Relaxed point defects in Ca5Ge3O11 (P-1)

Each is one defect in a periodic cell, named by the atoms that it adds and removes. Nearby atoms may have rearranged, and its site needn't be the most stable one. Unless it was free, the lattice is the bulk crystal's, which may come from another functional.

O in place of one Ca atom (Ca29Ge18O67, charge -1, atomic moments summing to 0.9 μB), loosely relaxed in r2SCAN:
114
Lattice="8.4676 6.8162 -0.0013 -5.9065 0.6743 10.9418 6.5049 -6.1429 10.9605" pbc="T T T"
Ge 1.748 1.48 0.155
O 5.283 4.308 0.282
O 7.286 5.756 1.338
O 4.794 1.683 2.241
Ca 7.595 3.94 2.7
Ge 4.166 3.136 2.957
O 5.422 4.219 3.614
O -1.785 0.18 4.306
O 7.67 2.237 4.334
O 7.794 5.983 4.265
O 2.595 0.076 4.425
O 0.821 2.479 4.581
O 3.636 2.687 4.687
Ge 2.222 1.615 5.162
Ca 2.265 -1.87 5.385
Ca 3.803 4.983 5.401
Ca 5.834 2.596 5.594
Ge 5.898 -0.881 5.873
Ge -1.01 -0.84 6.052
O 4.501 -1.935 6.326
O 6.042 4.927 6.346
O 0.443 -1.596 6.707
O 5.725 0.658 6.733
O 9.04 1.471 6.825
O -1.114 0.672 6.924
O 2.184 1.491 6.913
O 11.155 3.335 7.298
O 4.214 3.388 7.335
Ge 3.915 -2.432 8.041
Ge 5.448 4.411 8.08
Ca 1.988 3.554 8.204
Ca 0.802 0.278 8.335
Ca 7.656 0.274 8.264
Ca 9.025 3.567 8.317
Ca 11.053 1.124 8.364
Ca 4.138 1.174 8.396
Ca -2.789 1.213 8.49
O 5.207 -3.452 8.605
O 6.749 3.388 8.617
O 3.255 -0.971 8.722
O -0.246 3.391 8.65
O 4.826 5.882 8.754
O 2.076 1.638 9.638
O 8.957 1.602 9.601
O 7.468 -1.555 9.733
O 2.064 5.264 9.743
O 0.553 -1.547 9.836
O -1.062 0.641 9.838
O 5.855 0.638 9.83
O 12.79 0.622 9.775
O 2.613 -3.691 10.347
O 4.214 3.144 10.479
Ge -0.735 -0.805 10.806
Ge 6.214 -0.838 10.764
Ca 4.97 -4.144 10.868
Ca -0.496 2.646 10.903
Ca 6.502 2.675 10.876
Ca 9.479 -1.405 10.978
Ca 2.608 -1.318 10.998
Ca 4.116 5.491 11.012
Ge 9.81 2.135 11.087
Ge 2.873 2.196 11.134
O 4.844 -1.793 11.327
O 6.411 4.997 11.383
O -3.592 0.704 11.926
O 7.039 -3.742 11.98
O 10.093 0.641 11.998
O 3.265 0.746 12.086
O 1.576 2.916 12.113
O 8.594 2.933 12.105
O 7.015 -0.36 12.288
O 0.022 -0.232 12.317
O 3.843 -4.396 12.865
O 5.918 2.267 13.187
O 3.892 4.627 13.18
O 9.38 -2.039 13.269
O 2.331 -1.807 13.329
Ca 11.827 0.258 13.435
Ca 4.971 0.135 13.51
Ca 0.083 -2.179 13.649
Ca -2.05 0.268 13.552
Ca 1.445 1.032 13.621
Ca 8.292 1.076 13.581
Ca 7.137 -2.317 13.716
Ge 3.538 -2.983 13.794
Ge 5.206 3.719 13.845
O 4.894 -2.095 14.511
O -2.086 -1.98 14.566
O 0.067 -0.122 15.079
O 6.968 -0.142 15.054
O 10.193 0.698 15.106
O 3.417 0.671 15.189
O 8.637 2.955 15.254
O 2.998 -3.53 15.507
O 4.615 3.257 15.567
Ge 1.61 -4.587 15.981
Ge 3.21 2.213 16.026
Ca 3.313 -1.271 16.334
Ca 5.274 -3.762 16.369
Ca 6.819 3.236 16.527
Ge 6.941 -0.252 16.793
O 5.547 -1.314 17.234
O 1.444 -0.91 17.553
O 8.411 -0.885 17.555
O 6.724 1.291 17.645
O 1.583 -4.685 17.722
O 3.728 -2.843 18.22
Ge 4.968 -1.795 18.947
Ca 1.554 -2.599 19.183
Ca 8.707 0.96 19.192
O 4.294 -0.338 19.634
O 1.532 -4.546 20.549
O 3.694 -3.066 21.323
Ge 7.248 -0.167 21.647

O in place of one Ca atom (Ca29Ge18O67, charge -3, atomic moments summing to 0.9 μB), loosely relaxed in r2SCAN:
114
Lattice="8.4676 6.8162 -0.0013 -5.9065 0.6743 10.9418 6.5049 -6.1429 10.9605" pbc="T T T"
Ge 1.744 1.454 0.161
O 5.253 4.279 0.216
O 7.315 5.795 1.341
O 4.763 1.713 2.249
Ca 7.603 3.938 2.675
Ge 4.153 3.179 2.954
O 5.413 4.252 3.608
O 7.623 2.131 4.284
O 8.289 5.235 4.433
O 2.639 0.117 4.462
O -1.747 0.166 4.497
O 0.819 2.494 4.581
O 3.632 2.742 4.695
Ge 2.231 1.654 5.179
Ca 1.995 -1.832 5.298
Ca 3.846 5.02 5.435
Ca 5.852 2.628 5.577
Ge 5.88 -0.876 5.87
Ge -0.982 -0.813 5.879
O 4.482 -1.933 6.301
O 6.076 4.912 6.338
O 5.715 0.672 6.719
O 9.025 1.477 6.801
O 0.405 -1.479 6.893
O -1.15 0.657 6.941
O 2.18 1.544 6.929
O 11.138 3.333 7.296
O 4.235 3.402 7.346
Ge 3.904 -2.417 8.005
Ge 5.505 4.428 8.044
Ca 2.007 3.572 8.227
Ca 0.724 0.323 8.321
Ca 7.66 0.287 8.26
Ca 9.033 3.623 8.349
Ca 11.051 1.138 8.363
Ca 4.134 1.202 8.402
Ca -2.774 1.2 8.479
O 5.199 -3.424 8.605
O -0.245 3.349 8.607
O 6.764 3.366 8.625
O 3.29 -0.961 8.731
O 4.844 5.874 8.748
O 2.075 1.627 9.637
O 8.972 1.587 9.619
O 7.482 -1.54 9.726
O 5.864 0.635 9.829
O 12.768 0.621 9.781
O 2.04 5.279 9.753
O 0.567 -1.524 9.894
O -1.077 0.655 9.863
O 2.616 -3.682 10.342
O 4.212 3.114 10.428
Ge -0.754 -0.791 10.821
Ge 6.229 -0.839 10.764
Ca 4.978 -4.151 10.878
Ca -0.526 2.674 10.9
Ca 6.512 2.669 10.868
Ca 9.52 -1.405 10.974
Ca 2.627 -1.305 10.972
Ca 4.115 5.513 10.983
Ge 9.842 2.122 11.101
Ge 2.869 2.199 11.129
O 4.859 -1.777 11.355
O 6.418 4.963 11.366
O -3.561 0.689 11.904
O 7.039 -3.746 11.962
O 10.169 0.646 12.028
O 3.281 0.752 12.087
O 1.546 2.877 12.093
O 8.61 2.905 12.117
O 7.034 -0.358 12.284
O -0.033 -0.22 12.35
O 3.879 -4.345 12.894
O 3.877 4.479 13.035
O 5.96 2.243 13.189
O 9.345 -2.025 13.268
O 2.298 -1.789 13.295
Ca 4.985 0.132 13.504
Ca 11.963 0.338 13.539
Ca 0.045 -2.182 13.634
Ca -2.077 0.301 13.556
Ca 1.442 1.009 13.605
Ca 8.328 1.046 13.581
Ca 7.111 -2.345 13.692
Ge 3.514 -2.939 13.801
Ge 5.199 3.691 13.804
O 4.869 -2.059 14.525
O -2.141 -1.967 14.532
O 0.069 -0.146 15.076
O 6.978 -0.146 15.051
O 10.186 0.728 15.124
O 3.437 0.64 15.188
O 8.598 2.97 15.258
O 2.945 -3.472 15.509
O 4.571 3.246 15.522
Ge 1.578 -4.555 15.989
Ge 3.182 2.189 15.999
Ca 5.259 -3.822 16.369
Ca 3.324 -1.266 16.376
Ca 6.747 3.286 16.494
Ge 6.947 -0.238 16.792
O 5.558 -1.3 17.237
O 1.427 -0.899 17.565
O 8.42 -0.859 17.563
O 6.713 1.316 17.623
O 1.554 -4.66 17.729
O 3.721 -2.831 18.214
Ge 4.977 -1.8 18.944
Ca 1.559 -2.603 19.206
Ca 8.676 0.97 19.217
O 4.276 -0.332 19.59
O 1.513 -4.56 20.551
O 3.661 -3.067 21.296
Ge 7.221 -0.166 21.696

O in place of one Ge atom (Ca30Ge17O67, charge +2), loosely relaxed in r2SCAN:
114
Lattice="8.4676 6.8162 -0.0013 -5.9065 0.6743 10.9418 6.5049 -6.1429 10.9605" pbc="T T T"
O 1.673 1.391 0.113
O 5.252 4.278 0.332
O 7.4 5.803 1.326
O 4.754 1.623 2.137
Ca 0.263 0.364 2.671
Ca 7.576 3.926 2.747
Ge 4.12 3.08 2.85
O 5.352 4.13 3.579
O 2.295 0.018 4.113
O 7.442 6.021 4.136
O 0.677 2.242 4.245
O 7.644 2.241 4.343
O 3.544 2.571 4.571
Ge 2.123 1.54 5.005
Ca 2.229 -1.867 5.378
Ca 3.715 4.872 5.357
Ca 5.773 2.578 5.549
Ge 5.88 -0.85 5.879
Ge 7.379 5.933 5.88
O 4.467 -1.886 6.331
O 5.957 4.9 6.304
O 0.362 -1.582 6.613
O -1.262 0.65 6.74
O 5.712 0.679 6.744
O 2.023 1.45 6.748
O 9.046 1.483 6.83
O 4.139 3.359 7.301
O 11.125 3.377 7.323
Ge 3.896 -2.394 8.044
Ge 5.374 4.416 8.018
Ca 1.942 3.514 8.19
Ca 8.925 3.564 8.24
Ca 0.74 0.234 8.281
Ca 7.677 0.288 8.282
Ca -2.788 1.132 8.384
Ca 4.153 1.175 8.409
Ca 11.064 1.183 8.384
O 5.185 -3.43 8.62
O -0.315 3.362 8.625
O 6.67 3.431 8.634
O 4.704 5.873 8.717
O 3.269 -0.947 8.776
O 2.008 1.643 9.623
O 8.988 1.622 9.653
O 0.524 -1.58 9.805
O 7.532 -1.559 9.795
O 5.864 0.634 9.838
O 12.813 0.603 9.792
O -1.084 0.66 9.834
O 1.985 5.205 9.75
O 2.666 -3.681 10.5
O 4.196 3.094 10.47
Ca 4.873 -4.16 10.839
Ge -0.721 -0.799 10.795
Ge 6.264 -0.806 10.792
Ca -0.307 2.631 10.888
Ca 6.485 2.714 10.89
Ca 4.036 5.358 10.936
Ca 2.617 -1.369 11.036
Ca 9.519 -1.159 11.062
Ge 2.874 2.124 11.118
Ge 9.788 2.2 11.147
O 6.343 5.148 11.436
O 4.991 -1.838 11.466
O -3.882 0.836 11.825
O 7.084 -4.043 11.927
O 3.238 0.673 12.07
O 10.221 0.785 12.148
O 1.655 2.921 12.139
O 8.525 2.949 12.142
O 0.11 -0.287 12.301
O 7.104 -0.256 12.282
O 5.773 2.359 13.141
O 4.515 -4.491 13.199
O 9.317 -2.066 13.231
O 2.426 -2.124 13.294
O 3.933 4.935 13.272
Ca -1.935 0.169 13.516
Ca 4.969 0.216 13.511
Ca 11.928 0.216 13.592
Ca 1.444 1.08 13.634
Ca 0.185 -2.209 13.709
Ca 7.094 -2.163 13.663
Ca 8.378 1.132 13.665
Ge 5.176 3.833 13.844
Ge 3.745 -3.079 13.9
O -2.019 -1.994 14.589
O 4.935 -1.987 14.623
O 0.038 -0.084 15.076
O 7.013 -0.13 15.056
O 3.399 0.706 15.178
O 10.334 0.695 15.251
O 8.745 2.951 15.364
O 3.154 -3.599 15.622
O 4.573 3.329 15.555
Ge 3.2 2.245 16.029
Ge 1.711 -4.588 16.116
Ca 3.289 -1.23 16.318
Ca 6.826 3.281 16.519
Ca 5.383 -3.566 16.559
Ge 6.911 -0.202 16.794
O 5.508 -1.241 17.272
O 1.425 -0.887 17.55
O 8.347 -0.918 17.552
O 6.745 1.329 17.658
O 1.614 -4.661 17.875
O 3.687 -2.782 18.351
Ge 4.95 -1.708 18.991
Ca 1.506 -2.512 19.165
Ca 8.652 0.836 19.16
O 4.293 -0.269 19.708
O 1.595 -4.478 20.759
O 3.351 -3.305 21.685
Ge 7.213 -0.19 21.704

O in place of one Ge atom (Ca30Ge17O67, charge -2), loosely relaxed in r2SCAN:
114
Lattice="8.4676 6.8162 -0.0013 -5.9065 0.6743 10.9418 6.5049 -6.1429 10.9605" pbc="T T T"
Ge 1.833 1.466 0.234
O 5.371 4.478 0.372
O 7.562 5.831 1.283
O 4.836 2.815 2.481
Ca 0.294 0.367 2.67
Ca 7.568 3.881 2.669
O 5.251 1.538 2.995
O 5.359 3.878 3.385
O 0.525 2.195 4.124
O 7.355 5.891 4.059
O 2.153 -0.046 4.351
O 7.703 2.298 4.374
Ca 3.426 4.697 4.667
O 3.374 2.471 4.86
Ge 1.923 1.58 5.055
Ca 5.555 2.402 5.301
Ca 2.178 -1.981 5.417
Ge 7.263 5.82 5.805
Ge 5.947 -0.931 5.914
O 5.879 4.711 6.162
O 4.508 -1.965 6.306
O 0.282 -1.595 6.589
O -1.465 0.529 6.658
O 5.734 0.612 6.73
O 1.28 1.729 6.702
O 9.106 1.459 6.857
O 11.116 3.38 7.325
O 4.11 3.188 7.419
Ge 5.332 4.349 7.904
Ge 3.905 -2.393 8.024
Ca 1.941 3.553 8.107
Ca 8.876 3.581 8.226
Ca 0.669 0.245 8.297
Ca 7.818 0.204 8.323
Ca -2.847 1.106 8.362
Ca 4.255 1.172 8.464
Ca 11.137 1.244 8.488
O 5.199 -3.373 8.649
O 6.668 3.492 8.636
O 4.714 5.822 8.629
O 3.222 -0.918 8.664
O -0.275 3.53 8.734
O 10.148 -0.862 8.791
O 2.09 1.627 9.531
O 8.939 1.732 9.615
O 2.09 5.224 9.724
O 0.526 -1.542 9.837
O 5.95 0.622 9.756
O -1.101 0.683 9.841
O 12.951 0.685 9.779
O 7.549 -1.602 9.876
O 2.683 -3.681 10.421
O 4.213 3.091 10.561
Ge -0.756 -0.777 10.817
Ge 6.229 -0.81 10.766
Ca 4.976 -4.117 10.896
Ca 6.518 2.692 10.867
Ca -0.486 2.816 10.95
Ca 2.615 -1.367 11.006
Ca 4.143 5.454 10.984
Ge 2.839 2.126 11.081
Ge 9.793 2.225 11.106
O 4.872 -1.803 11.294
Ca 9.558 -1.361 11.291
O 6.384 5.023 11.359
O 10.251 0.775 11.985
O 7.019 -3.927 12.102
O 3.195 0.675 12.053
O 1.572 2.875 12.074
O 8.547 2.922 12.148
O -3.667 0.718 12.161
O 6.872 -0.189 12.292
O -0.007 -0.248 12.353
O 5.789 2.366 13.102
O 4.327 -4.531 13.161
O 2.401 -2.131 13.262
O 3.888 4.818 13.283
Ca 11.882 0.118 13.41
Ca 4.948 0.267 13.548
Ca 7.09 -2.191 13.6
O 9.093 -1.299 13.587
Ca 8.446 0.911 13.617
Ca 0.156 -2.229 13.691
Ca -2.004 0.28 13.716
Ca 1.431 1.07 13.656
Ge 5.181 3.8 13.842
Ge 3.725 -3.076 13.909
O -2.047 -1.982 14.585
O 4.92 -1.933 14.553
O 0.145 -0.221 15.115
O 6.795 0.238 15.156
O 3.347 0.687 15.206
O 10.477 0.74 15.166
O 8.793 2.947 15.332
O 3.206 -3.531 15.647
O 4.638 3.24 15.566
Ge 1.782 -4.586 16.056
Ge 3.205 2.233 16.059
Ca 3.354 -1.257 16.345
Ca 6.873 3.182 16.475
Ca 5.534 -3.608 16.73
Ge 6.911 -0.116 16.852
O 5.523 -1.192 17.338
O 8.392 -0.902 17.409
O 1.491 -0.938 17.614
O 1.663 -4.619 17.8
O 6.816 1.368 17.813
O 3.747 -2.772 18.383
Ge 4.93 -1.643 19.072
Ca 1.542 -2.597 19.23
Ca 8.855 0.872 19.175
O 1.707 -4.537 20.584
O 3.781 -2.971 21.694
Ge 7.355 -0.11 21.662

O in place of one Ge atom (Ca30Ge17O67, charge -4), loosely relaxed in r2SCAN:
114
Lattice="8.4676 6.8162 -0.0013 -5.9065 0.6743 10.9418 6.5049 -6.1429 10.9605" pbc="T T T"
Ge 1.735 1.465 0.283
O 7.309 5.731 1.212
O 5.162 4.052 1.906
Ca 7.493 3.897 2.647
Ca 0.192 0.382 2.701
O 5.321 4.156 3.392
O 7.364 5.995 4.082
O 2.139 -0.069 4.182
O 7.599 2.227 4.232
O 0.418 2.117 4.385
Ca 5.315 2.084 4.538
O 3.185 2.596 4.565
Ca 3.5 4.765 4.823
Ge 1.962 1.489 5.044
Ca 2.277 -1.861 5.504
Ge 7.278 5.885 5.821
Ge 5.979 -1.034 5.895
O 5.849 4.842 6.149
O 4.609 -2.164 6.301
O 5.373 0.558 6.283
O 0.289 -1.622 6.508
O -1.36 0.57 6.766
O 1.958 1.282 6.791
O 8.931 1.542 6.829
O 11.116 3.339 7.335
O 4.078 3.271 7.385
Ge 5.336 4.388 7.855
Ge 3.964 -2.504 8.031
O -0.238 3.154 8.144
Ca 1.977 3.535 8.123
Ca 8.818 3.572 8.128
Ca 4.168 1.098 8.188
Ca 0.592 0.414 8.323
Ca 7.969 0.157 8.474
Ca -2.787 1.185 8.494
Ca 11.151 1.275 8.522
O 10.132 -0.778 8.61
O 4.767 5.875 8.633
O 5.213 -3.487 8.729
O 3.345 -1.016 8.673
O 6.639 3.563 8.679
O 2.209 1.584 9.525
O 0.505 -1.531 9.62
O 8.961 1.795 9.627
O 5.93 0.586 9.691
O 2.122 5.259 9.652
O 12.92 0.689 9.799
O -1.081 0.714 10.049
O 7.616 -1.593 10.058
O 2.7 -3.703 10.493
O 4.244 3.141 10.617
Ge -0.63 -0.843 10.801
Ge 6.214 -0.785 10.812
Ca 6.489 2.675 10.865
O -2.763 3.115 10.895
Ca 4.14 5.428 10.915
Ca 4.936 -4.123 10.974
Ca 2.59 -1.355 11.003
Ge 2.899 2.108 11.082
Ge 9.807 2.193 11.143
O 4.875 -1.817 11.304
Ca -0.615 2.678 11.521
O 6.452 5.115 11.491
Ca 9.645 -1.463 11.573
O 10.298 0.728 12
O -3.921 0.628 12.097
O 3.281 0.676 12.069
O 1.63 2.874 12.052
O 6.987 -3.895 12.211
O 0.467 -0.597 12.171
O 8.523 2.84 12.17
O 6.815 -0.142 12.355
O 5.747 2.429 13.142
O 2.445 -2.281 13.209
O 3.861 4.898 13.237
O 4.441 -4.509 13.316
Ca -2.215 0.079 13.443
Ca 11.908 0.194 13.558
Ca 4.956 0.317 13.622
Ca 1.421 0.911 13.614
O -0.724 1.663 13.558
Ca 0.208 -2.302 13.702
Ca 8.414 0.933 13.695
Ca 7.081 -2.23 13.768
O 8.98 -1.211 13.777
Ge 5.108 3.864 13.859
Ge 3.775 -3.045 14.01
O -2.056 -1.984 14.603
O 4.934 -1.859 14.634
O 0.702 -0.634 15.238
O 6.723 0.521 15.281
O 3.406 0.743 15.265
O 10.504 0.816 15.256
O 8.773 2.929 15.374
O 4.501 3.375 15.574
O 3.189 -3.417 15.754
Ge 3.096 2.299 16.033
Ge 1.778 -4.512 16.129
Ca 6.768 3.051 16.364
Ca 3.267 -1.106 16.528
Ca 5.407 -3.464 16.904
Ge 6.86 -0.07 16.924
O 5.478 -1.107 17.394
O 8.359 -0.872 17.415
O 1.706 -4.539 17.871
O 1.435 -0.793 17.888
O 6.852 1.411 17.904
O 3.732 -2.677 18.64
Ca 8.845 0.962 19.189
Ge 5.072 -1.647 19.3
Ca 1.551 -2.535 19.351
O 1.653 -4.481 20.612
O 5.866 -1.317 21.22
Ge 7.256 -0.202 21.518

O in place of one Ge atom (Ca30Ge17O67, charge -6), loosely relaxed in r2SCAN:
114
Lattice="8.4676 6.8162 -0.0013 -5.9065 0.6743 10.9418 6.5049 -6.1429 10.9605" pbc="T T T"
O 5.291 4.416 0.375
O 7.445 5.769 1.307
O 3.866 2.017 1.395
Ca 0.294 0.454 2.558
Ca 7.578 3.902 2.717
Ge 4.184 2.864 2.905
O 5.248 1.392 3.474
O 5.406 4.055 3.541
O 7.474 5.926 4.022
O 2.266 -0.008 4.314
O 0.566 2.224 4.434
O 7.842 2.384 4.445
O 3.345 2.639 4.639
Ge 2.033 1.531 5.131
Ca 3.584 4.87 5.062
Ca 2.26 -1.988 5.327
Ca 5.744 2.532 5.395
Ge 7.37 5.922 5.761
Ge 5.984 -0.891 5.928
O 5.87 4.977 6.192
O 4.449 -1.802 6.261
O 0.318 -1.678 6.505
O -1.164 0.634 6.593
O 5.741 0.682 6.681
O 9.141 1.464 6.84
O 2.025 1.442 6.88
O 4.139 3.317 7.214
O 11.083 3.485 7.315
Ge 5.307 4.478 7.892
Ge 3.877 -2.297 8.007
Ca 1.936 3.568 8.084
O -0.31 3.386 8.221
Ca 8.893 3.611 8.193
Ca 7.872 0.131 8.32
Ca 0.458 0.418 8.256
O 5.164 -3.391 8.401
Ca 11.117 1.194 8.381
Ca 4.167 1.251 8.401
O 6.631 3.51 8.519
O 4.497 5.776 8.693
O 3.292 -0.854 8.758
O 1.881 1.694 9.598
O 8.867 1.745 9.578
O 0.505 -1.466 9.738
O 7.519 -1.642 9.829
O 5.934 0.601 9.759
O 12.8 0.608 9.767
O 1.956 5.103 9.761
O -1.197 0.723 9.937
O 2.664 -3.73 10.357
O 4.155 2.939 10.42
Ca -0.481 2.815 10.624
Ge 6.228 -0.865 10.738
Ca 5.268 -4.195 10.774
Ge -0.778 -0.762 10.779
Ca 6.519 2.676 10.757
Ca 2.578 -1.377 10.961
Ca -3.74 1.971 10.972
Ge 9.792 2.172 11.049
Ca 4.096 5.342 11.035
Ca 9.521 -1.5 11.142
Ge 2.738 2.128 11.11
O 4.825 -1.809 11.212
O 6.415 4.932 11.241
O 10.078 0.684 11.97
O 8.55 2.952 12.038
O 3.147 0.678 12.065
O 1.459 2.874 12.098
O 7.047 -3.845 12.263
O 6.975 -0.366 12.284
O 0.004 -0.28 12.328
O -3.905 0.251 12.324
O 4.227 -4.642 13.061
O 2.382 -2.182 13.134
O 6.013 2.227 13.121
O 3.843 4.242 13.159
Ca 11.792 0.017 13.372
Ca 4.961 0.149 13.487
Ca -2.08 0.397 13.503
Ca 8.262 1.092 13.533
Ca 0.123 -2.19 13.597
O 9.495 -1.833 13.589
Ca 7.201 -2.273 13.744
Ca 1.314 1.128 13.724
Ge 3.698 -3.147 13.765
Ge 5.314 3.651 13.858
O 4.894 -2.032 14.435
O -2.075 -1.88 14.422
O 6.981 -0.057 15.044
O 3.445 0.747 15.137
O 10.339 0.73 15.09
O 8.633 2.901 15.055
O 0.582 -0.516 15.219
O 3.066 -3.547 15.493
O 4.859 3.189 15.615
Ge 1.618 -4.539 15.876
Ge 3.358 2.26 16.046
Ca 3.152 -1.222 16.257
Ca 5.3 -3.455 16.748
Ge 6.815 -0.194 16.794
Ca 7.331 3.272 16.897
O 5.367 -1.115 17.157
O 8.328 -0.913 17.432
O 1.1 -4.42 17.537
O 6.721 1.339 17.679
O 1.423 -0.906 17.771
O 3.566 -2.643 17.992
Ca 1.658 -2.762 19.237
Ge 4.629 -1.86 19.189
Ca 8.911 0.842 19.204
O 4.228 -0.166 19.601
O 1.119 -4.452 20.536
O 3.921 -2.623 20.668
Ge 7.269 -0.141 21.669

O in place of one Ge atom (Ca30Ge17O67, charge +1, atomic moments summing to 0.8 μB), loosely relaxed in r2SCAN:
114
Lattice="8.4676 6.8162 -0.0013 -5.9065 0.6743 10.9418 6.5049 -6.1429 10.9605" pbc="T T T"
O 5.273 4.263 0.301
O 7.394 5.791 1.339
Ca 0.367 0.302 2.639
Ca 7.561 3.933 2.743
Ge 4.127 3.046 2.86
O 5.328 4.149 3.565
O 2.327 0.041 4.115
O 7.446 6.03 4.127
O 7.634 2.25 4.341
O 0.703 2.283 4.418
O 3.566 2.58 4.593
Ge 2.161 1.536 5.06
Ca 2.254 -1.843 5.382
Ca 3.733 4.888 5.374
Ca 5.774 2.573 5.559
Ge 5.89 -0.862 5.882
Ge 7.393 5.942 5.87
O 4.473 -1.893 6.331
O 5.977 4.896 6.296
O 0.374 -1.59 6.599
O -1.245 0.649 6.742
O 5.721 0.671 6.743
O 2.16 1.363 6.799
O 9.039 1.478 6.825
O 4.155 3.367 7.304
O 11.135 3.365 7.324
Ge 3.901 -2.398 8.048
Ge 5.394 4.425 8.013
Ca 1.959 3.529 8.208
Ca 8.933 3.539 8.221
Ca 0.789 0.197 8.277
Ca 7.69 0.263 8.294
Ca -2.762 1.157 8.43
Ca 4.151 1.171 8.402
Ca 11.087 1.184 8.421
O 5.197 -3.419 8.62
O -0.303 3.355 8.603
O 6.683 3.435 8.633
O 3.237 -0.949 8.748
O 4.731 5.88 8.71
O 2.009 1.649 9.624
O 8.984 1.619 9.641
O 0.547 -1.637 9.805
O 7.513 -1.584 9.834
O -1.014 0.599 9.783
O 5.889 0.646 9.821
O 12.829 0.607 9.807
O 2.017 5.222 9.755
O -2.889 2.713 10.387
O 2.657 -3.702 10.502
O 4.189 3.12 10.464
Ge -0.7 -0.837 10.775
Ge 6.235 -0.8 10.799
Ca 4.903 -4.122 10.868
O -4.057 2.104 10.947
Ca -0.359 2.606 10.872
Ca 6.481 2.708 10.884
Ca 4.071 5.418 10.928
Ca 2.598 -1.358 11.036
Ca 9.535 -1.268 11.041
Ge 2.863 2.154 11.117
Ge 9.789 2.164 11.144
O 4.872 -1.751 11.374
O 6.369 5.114 11.433
O -3.761 0.893 11.745
O 3.218 0.704 12.07
O 10.174 0.716 12.119
O 1.634 2.939 12.131
O 8.529 2.922 12.143
O 0.105 -0.294 12.283
O 7.039 -0.272 12.313
O 6.57 -3.952 12.425
O -1.091 2.272 13.121
O 5.734 2.372 13.128
O 4.302 -4.489 13.169
O 9.294 -2.196 13.168
O 2.386 -2.024 13.311
O 3.93 4.971 13.269
Ca -1.966 0.169 13.454
Ca 4.942 0.206 13.498
Ca 11.918 0.226 13.572
Ca 1.42 1.078 13.624
Ca 8.36 1.11 13.649
Ca 0.157 -2.211 13.699
Ca 7.091 -2.178 13.763
Ge 5.157 3.848 13.84
Ge 3.669 -3.042 13.898
O -2.036 -1.982 14.582
O 4.896 -1.986 14.619
O 0.045 -0.101 15.08
O 7.006 -0.082 15.09
O 3.391 0.718 15.175
O 10.321 0.697 15.237
O 8.702 2.935 15.333
O 3.088 -3.551 15.617
O 4.557 3.348 15.553
Ge 3.189 2.254 16.025
Ge 1.675 -4.581 16.096
Ca 3.29 -1.208 16.336
Ca 6.813 3.273 16.522
Ca 5.323 -3.569 16.554
Ge 6.934 -0.181 16.826
O 5.524 -1.222 17.272
O 1.425 -0.896 17.573
O 8.374 -0.896 17.576
O 6.759 1.347 17.696
O 1.593 -4.644 17.847
O 3.706 -2.769 18.298
Ge 4.96 -1.711 18.98
Ca 1.538 -2.548 19.197
Ca 8.698 0.884 19.202
O 4.287 -0.277 19.697
O 1.635 -4.473 20.734
Ge 7.231 -0.19 21.706
